Relaxed structures from a DFT study of Al substituting for Co at the coincidence interface of B20 CoSi(001) with O-terminated α-quartz SiO2(0001)

They can include metastable forms and reference structures, such as a clean host or a free molecule. Learned potentials proposed many of the starting structures, and made any amorphous part.

A slab (AlCo80O84Si116, net moment 16.5 μB), relaxed in r2SCAN with the first 53 atoms held:
281
Lattice="8.7644 0 0 -4.3822 17.5288 0 0 0 35.24" pbc="T T F"
Si 1.779 1.91 15.223
Si 1.935 6.838 15.227
Si 5.923 9.866 15.174
Si 1.665 12.05 15.224
Si -2.712 14.77 15.237
Si 5.79 0.029 15.268
Si 5.902 5.007 15.296
O 5.599 11.293 15.894
O 2.257 5.487 15.989
O 2.32 0.68 16.086
O -2.026 13.551 16.119
O 5.605 1.396 16.151
O 0.958 2.953 16.174
O -3.425 15.816 16.23
O 1.158 16.252 16.186
O 5.63 6.295 16.271
O 6.083 8.739 16.335
O 1.351 13.187 16.349
O 1.503 8 16.36
O 1.635 10.843 16.373
O 6.093 3.86 16.478
Si -2.283 12.115 17.011
Si 5.41 2.585 17.376
Si 5.689 7.503 17.513
Co 2.191 9.478 17.699
Si 1.246 11.928 17.727
Si 1.324 3.064 17.773
Si 1.353 16.142 17.834
Si -3.097 16.15 17.826
Co 2.169 0.791 17.932
Co 6.529 5.221 17.875
Co 2.159 5.287 17.875
Si 1.224 7.343 17.906
Co -2.199 9.685 18.043
Co 2.145 14.01 18.05
Co 6.538 0.801 18.093
Co -2.212 14.024 18.121
Si -0.047 0.686 18.599
Si -0.047 5.081 18.567
Si -0.059 9.455 18.641
Si 4.325 13.792 18.649
Co 3.506 2.916 18.703
Si 4.292 5.077 18.677
Si 4.324 9.534 18.676
Co -0.844 11.763 18.687
Si 4.316 0.619 18.761
Co 7.871 2.94 18.836
Co -0.959 7.318 18.767
Co 3.523 7.393 18.766
Si -0.055 13.936 18.759
Co 3.342 11.687 18.855
Co -0.933 16.084 18.909
Co 3.48 16.097 18.883
O 3.844 3.488 6.538
O -0.763 5.771 6.506
O 3.689 8.125 6.611
O -0.45 11.111 6.558
O -0.419 16.072 6.575
O 7.139 1.266 6.732
O 3.52 12.845 6.787
O 6.396 2.263 7.753
O 1.089 4.45 7.75
O 1.15 9.532 7.791
O 1.085 14.44 7.929
O 2.406 15.052 7.932
O 2.389 5.028 8.036
Si -0.182 5.533 7.993
Si 3.532 3.784 8.101
Si 3.532 8.798 8.071
O 2.457 10.097 8.079
Si -0.073 10.658 8.059
Si 3.468 13.756 8.115
Si -0.099 15.623 8.087
Si 7.65 1.363 8.268
O 4.854 14.472 8.534
O 0.3 2 8.614
O 4.868 9.467 8.674
O 0.432 6.814 8.755
O -1.312 9.951 8.808
O -1.333 14.918 8.848
O 2.894 2.533 8.914
O 4.76 4.418 8.933
O 7.417 4.907 8.925
O 0.47 11.817 9.04
O 0.45 16.808 9.041
O 3.005 7.641 9.074
O 7.363 0.18 9.314
O 2.986 12.825 9.349
Si 6.143 9.565 9.649
Si -2.713 14.599 9.605
Si 1.508 2.201 9.672
Si 6.117 4.526 9.796
Si 1.615 7.2 9.771
Si 1.659 12.228 10.037
Si 1.664 17.111 10.048
O 6.434 8.154 10.388
O -2.513 13.224 10.434
O 1.642 0.842 10.513
O 6.43 3.108 10.526
O 1.102 8.459 10.646
O 1.171 3.411 10.688
O -3.092 15.756 10.665
O 1.9 5.976 10.786
O 5.81 10.656 10.803
O 2.119 15.773 10.825
O 5.869 5.642 10.949
O 2.117 10.936 10.896
O 5.53 0.691 11.113
O 1.068 13.341 11.063
Si -2.837 12.09 11.519
Si -2.984 17.125 11.494
Si 1.472 4.677 11.626
Si 6.085 7.115 11.561
Si 1.506 9.65 11.634
Si 5.979 2.115 11.723
Si 1.544 14.668 11.845
O 4.732 7.597 12.311
O 4.552 12.431 12.31
O 0.102 4.942 12.449
O 0.129 10.049 12.372
O 4.408 17.282 12.363
O 4.73 2.75 12.513
O -1.694 17.083 12.464
O -1.657 12.008 12.643
O 0.272 15.274 12.619
O 7.235 1.896 12.723
O 2.691 4.416 12.65
O -1.485 7.053 12.67
O 2.619 9.187 12.702
O 2.719 14.29 12.893
Si 8.18 0.796 13.449
Si 3.839 8.402 13.372
Si -0.637 11.011 13.387
Si -0.65 16.327 13.415
Si 3.779 3.596 13.49
Si -0.538 6.01 13.468
Si 3.832 13.283 13.467
O 0.698 1.522 14.086
O 0.284 17.456 14.109
O 0.655 6.791 14.222
O 4.75 9.492 14.163
O 0.442 11.906 14.204
O 4.721 4.651 14.303
O 4.941 14.137 14.267
O -1.427 10.051 14.434
O 3.053 2.633 14.54
O 3.241 7.379 14.456
O 3.068 12.245 14.478
O -1.494 15.452 14.476
O 7.267 0.054 14.585
O 7.304 5.21 14.551
Co 1.251 2.03 20.029
Si 6.476 4.244 20.009
Si 2.144 4.276 20.018
Co 1.257 6.408 20.05
Co 5.618 6.392 20.031
Si 2.132 8.648 20.021
Co 1.222 10.752 19.99
Co 5.621 2.046 20.093
Si 6.48 8.626 20.063
Co 5.625 10.807 20.113
Si -2.285 12.991 20.097
Si 2.112 13.04 20.114
Co -3.168 15.18 20.126
Si -2.279 17.413 20.122
Si 2.132 17.414 20.131
Co 1.242 15.191 20.174
Si 3.477 2.072 20.889
Si 7.873 2.067 20.907
Si -0.888 6.432 20.852
Si 3.485 6.444 20.872
Si -0.912 10.831 20.858
Si 3.489 10.825 20.904
Co 0.021 4.182 20.968
Co 4.373 4.192 20.95
Co 0.006 8.589 20.959
Co 4.382 8.578 20.973
Co 0.008 12.948 20.995
Co 4.363 12.955 21.036
Si -0.911 15.206 20.969
Si 3.489 15.209 20.956
Co 4.375 17.356 21.045
Co 0.012 17.35 21.051
Co 2.177 5.118 22.223
Co 6.563 5.112 22.181
Co -2.208 9.503 22.22
Co 2.177 9.525 22.195
Co 2.168 0.757 22.264
Co 6.571 0.759 22.279
Si 1.305 2.878 22.309
Si 5.664 2.882 22.303
Si 5.687 7.246 22.261
Si 1.312 7.261 22.262
Si 1.288 11.628 22.295
Si 5.701 11.645 22.328
Co -2.211 13.879 22.268
Co 2.195 13.876 22.288
Si -3.091 16.024 22.348
Si 1.3 16.028 22.391
Si -0.07 5.082 23.082
Si 4.303 5.072 23.086
Co -0.937 7.304 23.109
Co 3.431 7.327 23.128
Si -0.089 9.453 23.104
Si 4.311 9.457 23.105
Si -0.058 13.835 23.128
Si -0.079 0.693 23.189
Si 4.28 0.692 23.191
Co 3.442 2.921 23.174
Co 7.788 2.948 23.165
Co -0.937 11.677 23.179
Co 3.427 11.685 23.185
Si 4.324 13.822 23.182
Co -0.956 16.11 23.186
Co 3.411 16.079 23.228
Co 5.606 2 24.44
Co 1.244 6.404 24.394
Co 5.619 6.384 24.393
Si 6.516 8.613 24.449
Co 1.292 10.708 24.375
Co 5.602 10.755 24.442
Co 1.24 2.025 24.472
Si 2.116 4.245 24.467
Si 6.505 4.261 24.513
Si 2.172 8.653 24.547
Co 1.304 15.12 24.535
Co -3.147 15.158 24.47
Si 2.129 12.909 24.583
Si -2.248 12.975 24.562
Si -2.285 17.381 24.644
Si 2.109 17.361 24.679
Si -0.962 15.119 25.159
Si 7.873 2.103 25.323
Co 4.373 4.243 25.331
Co -0.008 4.256 25.331
Si -0.883 6.457 25.275
Si 3.509 6.49 25.289
Co 0.016 8.565 25.303
Co 4.374 8.589 25.308
Co -0.022 12.984 25.305
Si 3.466 2.108 25.36
Si -0.735 10.838 25.413
Co 4.399 12.867 25.387
Si 3.578 15.148 25.426
Co 4.308 17.389 25.396
Si 3.362 10.729 25.452
Co -0.032 17.347 25.496
Co 2.169 5.209 26.512
Co -2.18 9.499 26.516
Co 6.548 5.2 26.592
Co 2.174 0.824 26.747
Co 6.495 0.977 26.688
Co 2.279 13.702 26.674
Co -2.147 13.862 26.741
Si 1.235 7.291 26.841
Si 5.63 7.284 26.802
Si 1.244 2.976 26.891
Co 1.095 11.28 26.926
Si 5.807 11.652 26.901
Si 5.64 3.079 26.951
Co 0.241 15.089 26.992
Co 2.361 16.203 27.057
Co -3.749 16.003 27.304
Si -1.535 16.287 27.344
Co -0.941 7.355 27.414
Si -0.112 0.826 27.476
Si 4.369 1.006 27.519
Co 3.41 3.135 27.496
Co 7.854 3.052 27.463
Si 4.386 5.221 27.492
Co 3.39 7.382 27.471
Si -0.214 9.502 27.495
Si 4.589 9.481 27.455
Co 3.605 11.565 27.522
Si -0.045 5.184 27.585
Si -0.208 12.975 27.598
Si 4.43 13.732 27.577
Al 2.262 9.493 27.978
Si 2.019 12.49 28.708
Si 2.399 5.624 28.798
Si 1.529 14.765 28.773

A slab (Co81O84Si116, net moment 20.6 μB), relaxed in r2SCAN with the first 53 atoms held:
281
Lattice="8.7644 0 0 -4.3822 17.5288 0 0 0 35.24" pbc="T T F"
Si 1.779 1.91 15.223
Si 1.935 6.838 15.227
Si 5.923 9.866 15.174
Si 1.665 12.05 15.224
Si -2.712 14.77 15.237
Si 5.79 0.029 15.268
Si 5.902 5.007 15.296
O 5.599 11.293 15.894
O 2.257 5.487 15.989
O 2.32 0.68 16.086
O -2.026 13.551 16.119
O 5.605 1.396 16.151
O 0.958 2.953 16.174
O -3.425 15.816 16.23
O 1.158 16.252 16.186
O 5.63 6.295 16.271
O 6.083 8.739 16.335
O 1.351 13.187 16.349
O 1.503 8 16.36
O 1.635 10.843 16.373
O 6.093 3.86 16.478
Si -2.283 12.115 17.011
Si 5.41 2.585 17.376
Si 5.689 7.503 17.513
Co 2.191 9.478 17.699
Si 1.246 11.928 17.727
Si 1.324 3.064 17.773
Si 1.353 16.142 17.834
Si -3.097 16.15 17.826
Co 2.169 0.791 17.932
Co 6.529 5.221 17.875
Co 2.159 5.287 17.875
Si 1.224 7.343 17.906
Co -2.199 9.685 18.043
Co 2.145 14.01 18.05
Co 6.538 0.801 18.093
Co -2.212 14.024 18.121
Si -0.047 0.686 18.599
Si -0.047 5.081 18.567
Si -0.059 9.455 18.641
Si 4.325 13.792 18.649
Co 3.506 2.916 18.703
Si 4.292 5.077 18.677
Si 4.324 9.534 18.676
Co -0.844 11.763 18.687
Si 4.316 0.619 18.761
Co 7.871 2.94 18.836
Co -0.959 7.318 18.767
Co 3.523 7.393 18.766
Si -0.055 13.936 18.759
Co 3.342 11.687 18.855
Co -0.933 16.084 18.909
Co 3.48 16.097 18.883
O 3.846 3.488 6.537
O -0.761 5.77 6.503
O 3.688 8.125 6.611
O -0.449 11.113 6.556
O -0.418 16.076 6.573
O 7.141 1.26 6.729
O 3.516 12.85 6.782
O 6.399 2.26 7.747
O 1.089 4.448 7.749
O 1.15 9.533 7.786
O 1.086 14.441 7.924
O 2.406 15.055 7.935
O 2.388 5.027 8.036
Si -0.182 5.531 7.992
Si 3.532 3.784 8.099
Si 3.531 8.797 8.071
O 2.456 10.095 8.081
Si -0.073 10.658 8.056
Si 3.467 13.757 8.113
Si -0.099 15.623 8.085
Si 7.652 1.359 8.265
O 4.854 14.47 8.533
O 0.302 1.996 8.612
O 4.866 9.466 8.675
O 0.431 6.812 8.754
O -1.313 9.949 8.803
O -1.333 14.916 8.843
O 2.894 2.532 8.912
O 4.759 4.418 8.932
O 7.417 4.905 8.923
O 0.468 11.815 9.04
O 0.45 16.806 9.042
O 3.003 7.639 9.074
O 7.363 0.178 9.312
O 2.985 12.823 9.344
Si 6.144 9.565 9.648
Si -2.713 14.6 9.602
Si 1.508 2.202 9.671
Si 6.116 4.526 9.794
Si 1.613 7.201 9.771
Si 1.658 12.228 10.036
Si 1.664 17.111 10.048
O 6.435 8.155 10.388
O -2.512 13.228 10.438
O 1.642 0.849 10.52
O 6.429 3.107 10.525
O 1.101 8.465 10.64
O 1.169 3.418 10.679
O -3.09 15.762 10.657
O 1.896 5.982 10.791
O 5.813 10.659 10.8
O 2.122 15.774 10.827
O 5.87 5.642 10.946
O 2.117 10.939 10.898
O 5.529 0.69 11.111
O 1.069 13.343 11.059
Si -2.836 12.091 11.518
Si -2.983 17.126 11.494
Si 1.473 4.677 11.625
Si 6.088 7.115 11.56
Si 1.507 9.65 11.632
Si 5.981 2.114 11.722
Si 1.545 14.668 11.844
O 4.737 7.595 12.314
O 4.553 12.43 12.31
O 0.131 10.048 12.374
O 4.409 17.278 12.364
O 4.735 2.746 12.518
O 0.106 4.936 12.455
O -1.693 17.081 12.463
O 2.696 4.413 12.642
O -1.655 12.008 12.642
O 0.273 15.273 12.618
O 7.24 1.893 12.719
O -1.48 7.05 12.666
O 2.621 9.183 12.697
O 2.719 14.288 12.893
Si 8.181 0.794 13.448
Si 3.841 8.401 13.371
Si -0.637 11.011 13.387
Si -0.649 16.326 13.415
Si 3.781 3.595 13.49
Si -0.536 6.008 13.468
Si 3.832 13.282 13.467
O 0.699 1.52 14.086
O 0.284 17.455 14.109
O 0.655 6.791 14.222
O 4.75 9.493 14.163
O 0.442 11.906 14.205
O 4.721 4.652 14.303
O 4.941 14.137 14.267
O -1.427 10.051 14.434
O 3.052 2.634 14.54
O 3.241 7.379 14.456
O 3.068 12.245 14.478
O -1.494 15.451 14.475
O 7.267 0.054 14.585
O 7.304 5.21 14.551
Co 1.251 2.031 20.029
Si 6.476 4.243 20.011
Si 2.143 4.278 20.019
Co 1.258 6.412 20.049
Co 5.62 6.391 20.032
Si 2.134 8.648 20.021
Co 1.222 10.751 19.989
Co 5.621 2.047 20.094
Si 6.48 8.625 20.063
Co 5.626 10.806 20.116
Si -2.287 12.991 20.098
Si 2.111 13.039 20.113
Co -3.168 15.181 20.125
Si -2.279 17.413 20.122
Si 2.131 17.414 20.13
Co 1.242 15.191 20.173
Si 3.476 2.071 20.889
Si 7.874 2.069 20.908
Si -0.886 6.431 20.853
Si 3.486 6.445 20.87
Si -0.912 10.831 20.857
Si 3.49 10.822 20.902
Co 0.022 4.183 20.972
Co 4.372 4.193 20.953
Co 0.004 8.589 20.96
Co 4.384 8.575 20.976
Co 0.008 12.946 20.994
Co 4.359 12.951 21.036
Si -0.913 15.205 20.967
Si 3.488 15.207 20.955
Co 0.012 17.352 21.047
Co 4.374 17.355 21.045
Co 2.186 5.125 22.23
Co 6.564 5.113 22.183
Co -2.203 9.502 22.223
Co 2.18 9.526 22.195
Co 2.165 0.758 22.265
Co 6.572 0.758 22.278
Si 1.306 2.879 22.31
Si 5.665 2.883 22.304
Si 5.69 7.246 22.267
Si 1.312 7.264 22.261
Si 1.29 11.628 22.293
Si 5.7 11.643 22.329
Co -2.211 13.876 22.266
Co 2.194 13.874 22.288
Si -3.092 16.023 22.348
Si 1.299 16.027 22.385
Si -0.072 5.084 23.086
Si 4.309 5.07 23.092
Co -0.938 7.305 23.115
Co 3.432 7.322 23.138
Si -0.087 9.448 23.106
Si 4.314 9.456 23.109
Si -0.061 13.834 23.124
Si -0.079 0.693 23.189
Si 4.278 0.691 23.187
Co 3.442 2.922 23.173
Co 7.789 2.947 23.168
Co -0.936 11.68 23.183
Co 3.429 11.684 23.196
Si 4.323 13.821 23.175
Co -0.956 16.109 23.178
Co 3.406 16.082 23.23
Co 5.605 1.996 24.438
Co 1.251 6.403 24.385
Co 5.623 6.383 24.399
Co 1.287 10.71 24.366
Co 5.604 10.755 24.447
Co 1.239 2.026 24.471
Si 2.122 4.248 24.474
Si 6.508 4.261 24.516
Si 6.526 8.616 24.477
Co -3.159 15.146 24.475
Co 1.299 15.108 24.525
Si 2.172 8.652 24.555
Si 2.13 12.907 24.587
Si -2.249 12.976 24.551
Si -2.288 17.38 24.639
Si 2.106 17.358 24.685
Si -0.966 15.138 25.151
Si 7.873 2.103 25.326
Co 4.378 4.236 25.328
Co -0.004 4.256 25.326
Si -0.864 6.458 25.297
Si 3.51 6.482 25.307
Co 0.02 8.555 25.301
Co 4.383 8.58 25.299
Co -0.024 12.998 25.335
Si 3.466 2.106 25.357
Si -0.768 10.816 25.388
Co 4.419 12.875 25.394
Si 3.571 15.166 25.437
Co 4.307 17.394 25.396
Si 3.356 10.715 25.463
Co -0.037 17.349 25.495
Co 2.151 5.205 26.518
Co 6.553 5.194 26.589
Co -2.203 9.509 26.558
Co 2.169 0.832 26.745
Co 6.492 0.978 26.688
Co 2.263 13.733 26.67
Co -2.16 13.886 26.72
Si 5.637 7.295 26.831
Co 1.106 11.33 26.849
Si 1.245 2.982 26.888
Si 5.803 11.639 26.934
Si 5.643 3.083 26.959
Si 1.274 7.43 26.966
Co 0.248 15.091 26.982
Co 2.38 16.212 27.106
Co -3.741 16.024 27.319
Si -1.527 16.308 27.335
Co -0.945 7.35 27.433
Si -0.117 0.829 27.482
Si 4.371 1.003 27.519
Co 3.415 3.123 27.491
Co 7.856 3.057 27.462
Si 4.379 5.212 27.484
Co 3.435 7.325 27.468
Si -0.166 9.495 27.487
Si 4.405 9.457 27.454
Co 3.613 11.617 27.506
Si -0.029 5.199 27.573
Si -0.234 12.986 27.62
Si 4.427 13.75 27.582
Co 2.14 9.567 28.03
Si 1.98 12.409 28.706
Si 2.371 5.658 28.789
Si 1.494 14.697 28.775

A slab (AlCo80O84Si116, net moment 17.3 μB), relaxed in r2SCAN with the first 53 atoms held:
281
Lattice="8.7644 0 0 -4.3822 17.5288 0 0 0 35.24" pbc="T T F"
Si 1.779 1.91 15.223
Si 1.935 6.838 15.227
Si 5.923 9.866 15.174
Si 1.665 12.05 15.224
Si -2.712 14.77 15.237
Si 5.79 0.029 15.268
Si 5.902 5.007 15.296
O 5.599 11.293 15.894
O 2.257 5.487 15.989
O 2.32 0.68 16.086
O -2.026 13.551 16.119
O 5.605 1.396 16.151
O 0.958 2.953 16.174
O -3.425 15.816 16.23
O 1.158 16.252 16.186
O 5.63 6.295 16.271
O 6.083 8.739 16.335
O 1.351 13.187 16.349
O 1.503 8 16.36
O 1.635 10.843 16.373
O 6.093 3.86 16.478
Si -2.283 12.115 17.011
Si 5.41 2.585 17.376
Si 5.689 7.503 17.513
Co 2.191 9.478 17.699
Si 1.246 11.928 17.727
Si 1.324 3.064 17.773
Si 1.353 16.142 17.834
Si -3.097 16.15 17.826
Co 2.169 0.791 17.932
Co 6.529 5.221 17.875
Co 2.159 5.287 17.875
Si 1.224 7.343 17.906
Co -2.199 9.685 18.043
Co 2.145 14.01 18.05
Co 6.538 0.801 18.093
Co -2.212 14.024 18.121
Si -0.047 0.686 18.599
Si -0.047 5.081 18.567
Si -0.059 9.455 18.641
Si 4.325 13.792 18.649
Co 3.506 2.916 18.703
Si 4.292 5.077 18.677
Si 4.324 9.534 18.676
Co -0.844 11.763 18.687
Si 4.316 0.619 18.761
Co 7.871 2.94 18.836
Co -0.959 7.318 18.767
Co 3.523 7.393 18.766
Si -0.055 13.936 18.759
Co 3.342 11.687 18.855
Co -0.933 16.084 18.909
Co 3.48 16.097 18.883
O 3.842 3.486 6.536
O -0.761 5.763 6.5
O 3.686 8.123 6.61
O -0.451 11.109 6.556
O -0.421 16.077 6.575
O 7.136 1.264 6.729
O 3.522 12.851 6.784
O 6.391 2.259 7.75
O 1.086 4.446 7.749
O 1.144 9.531 7.787
O 1.08 14.438 7.923
O 2.4 15.054 7.934
O 2.386 5.023 8.037
Si -0.185 5.529 7.989
Si 3.529 3.779 8.099
Si 3.527 8.795 8.07
O 2.451 10.093 8.081
Si -0.078 10.656 8.059
Si 3.464 13.759 8.115
Si -0.103 15.62 8.087
Si 7.645 1.36 8.266
O 4.846 14.477 8.539
O 0.295 1.998 8.614
O 4.861 9.464 8.676
O 0.425 6.812 8.751
O -1.319 9.948 8.804
O -1.339 14.912 8.841
O 2.89 2.527 8.91
O 4.756 4.411 8.934
O 7.413 4.903 8.921
O 0.464 11.814 9.041
O 0.445 16.799 9.048
O 2.998 7.636 9.073
O 7.358 0.176 9.309
O 2.98 12.821 9.342
Si 6.138 9.561 9.649
Si -2.716 14.595 9.605
Si 1.505 2.196 9.67
Si 6.114 4.521 9.793
Si 1.607 7.199 9.768
Si 1.654 12.227 10.036
Si 1.662 17.107 10.049
O 6.431 8.148 10.384
O -2.516 13.216 10.429
O 1.637 0.836 10.509
O 6.43 3.103 10.524
O 1.096 8.462 10.64
O 1.172 3.407 10.686
O -3.085 15.749 10.672
O 1.888 5.977 10.786
O 5.809 10.649 10.806
O 2.124 15.772 10.828
O 5.869 5.636 10.947
O 2.114 10.937 10.897
O 5.529 0.688 11.112
O 1.066 13.342 11.06
Si -2.837 12.086 11.518
Si -2.983 17.122 11.495
Si 1.473 4.673 11.625
Si 6.089 7.109 11.559
Si 1.507 9.647 11.631
Si 5.981 2.111 11.722
Si 1.544 14.667 11.845
O 4.741 7.589 12.318
O 4.554 12.429 12.31
O 0.134 10.044 12.378
O 4.409 17.276 12.365
O 4.736 2.746 12.517
O 0.108 4.929 12.459
O -1.692 17.087 12.465
O 2.702 4.417 12.638
O -1.654 12.005 12.638
O 0.272 15.275 12.617
O 7.24 1.891 12.719
O -1.475 7.046 12.66
O 2.626 9.179 12.69
O 2.717 14.286 12.894
Si 8.182 0.793 13.449
Si 3.843 8.399 13.37
Si -0.636 11.01 13.387
Si -0.65 16.327 13.415
Si 3.782 3.596 13.488
Si -0.535 6.005 13.468
Si 3.832 13.281 13.467
O 0.699 1.52 14.087
O 0.285 17.455 14.109
O 0.656 6.79 14.222
O 4.75 9.492 14.162
O 0.441 11.907 14.205
O 4.721 4.652 14.303
O 4.941 14.136 14.268
O -1.427 10.051 14.434
O 3.049 2.638 14.537
O 3.241 7.38 14.457
O 3.068 12.243 14.478
O -1.494 15.45 14.473
O 7.267 0.053 14.586
O 7.304 5.211 14.552
Co 1.254 2.034 20.031
Si 6.479 4.245 20.013
Si 2.145 4.277 20.022
Co 5.618 6.392 20.033
Si 2.131 8.647 20.023
Co 1.219 10.758 19.987
Co 5.626 2.047 20.091
Co 1.259 6.409 20.051
Si 6.482 8.625 20.062
Co 5.622 10.804 20.113
Si -2.291 12.983 20.086
Si 2.112 13.039 20.113
Co -3.168 15.175 20.135
Si -2.275 17.423 20.114
Si 2.134 17.413 20.132
Co 1.236 15.181 20.179
Si -0.917 10.824 20.849
Si 3.48 2.07 20.891
Si 7.876 2.068 20.908
Si -0.887 6.434 20.853
Si 3.485 6.444 20.872
Si 3.488 10.823 20.901
Co 0.02 4.185 20.972
Co 4.375 4.192 20.95
Co 0.003 8.592 20.963
Co 4.387 8.578 20.975
Co 0.003 12.935 21.013
Co 4.362 12.958 21.034
Si -0.909 15.221 20.968
Si 3.485 15.214 20.957
Co 0.018 17.356 21.047
Co 4.377 17.356 21.045
Co 2.178 5.119 22.226
Co 6.564 5.114 22.185
Co -2.207 9.513 22.228
Co 2.182 9.526 22.199
Co -2.199 13.873 22.245
Co 2.166 0.758 22.267
Co 6.575 0.759 22.28
Si 1.307 2.878 22.311
Si 5.667 2.884 22.304
Si 5.687 7.243 22.264
Si 1.312 7.261 22.263
Si 1.297 11.625 22.296
Si 5.692 11.644 22.318
Co 2.193 13.879 22.288
Si -3.09 16.03 22.354
Si 1.301 16.033 22.391
Si -0.068 5.083 23.085
Si 4.305 5.072 23.088
Co -0.937 7.305 23.11
Co 3.433 7.326 23.129
Si -0.087 9.451 23.108
Si 4.308 9.455 23.108
Si -0.054 13.847 23.134
Si -0.075 0.696 23.19
Si 4.279 0.694 23.19
Co 3.444 2.923 23.176
Co 7.792 2.948 23.167
Co -0.955 11.693 23.176
Co 3.428 11.689 23.197
Si 4.323 13.822 23.177
Co -0.953 16.111 23.183
Co 3.413 16.085 23.229
Co 5.606 2 24.442
Co 1.245 6.407 24.397
Co 5.621 6.386 24.396
Co 1.288 10.709 24.371
Co 5.614 10.751 24.432
Co 1.243 2.028 24.478
Si 2.117 4.247 24.47
Si 6.508 4.262 24.514
Si 6.523 8.609 24.455
Si 2.173 8.653 24.548
Co -3.154 15.142 24.474
Co 1.311 15.128 24.538
Si 2.118 12.917 24.579
Si -2.245 12.98 24.567
Si -2.285 17.38 24.646
Si 2.111 17.365 24.684
Si -0.963 15.133 25.154
Si 7.875 2.104 25.327
Co 4.376 4.245 25.332
Co -0.006 4.259 25.334
Si -0.879 6.459 25.279
Si 3.51 6.492 25.291
Co 0.02 8.569 25.309
Co 4.377 8.594 25.309
Co -0.033 13.006 25.314
Si 3.468 2.111 25.363
Si -0.723 10.85 25.439
Co 4.417 12.864 25.394
Si 3.577 15.16 25.434
Co 4.312 17.393 25.398
Si 3.354 10.727 25.461
Co -0.036 17.349 25.502
Co 2.17 5.212 26.515
Co -2.175 9.499 26.517
Co 6.551 5.201 26.593
Co 6.494 0.98 26.691
Co 2.28 13.708 26.673
Co -2.157 13.872 26.74
Co 2.177 0.832 26.753
Si 1.238 7.293 26.848
Si 5.634 7.285 26.803
Si 1.246 2.98 26.895
Co 1.099 11.264 26.933
Si 5.817 11.649 26.919
Si 5.642 3.082 26.951
Co 0.252 15.069 26.981
Co 2.367 16.21 27.07
Co -3.739 16.015 27.322
Si -1.52 16.298 27.34
Co -0.938 7.356 27.418
Si -0.114 0.825 27.482
Si 4.372 1.012 27.526
Co 3.411 3.141 27.5
Co 7.856 3.054 27.468
Si 4.391 5.223 27.493
Co 3.396 7.381 27.474
Si -0.21 9.497 27.506
Si 4.593 9.48 27.456
Co 3.616 11.566 27.525
Si -0.044 5.186 27.588
Si -0.211 12.955 27.608
Si 4.42 13.733 27.583
Al 2.27 9.489 27.988
Si 2.019 12.487 28.699
Si 2.409 5.611 28.801
Si 1.52 14.761 28.78
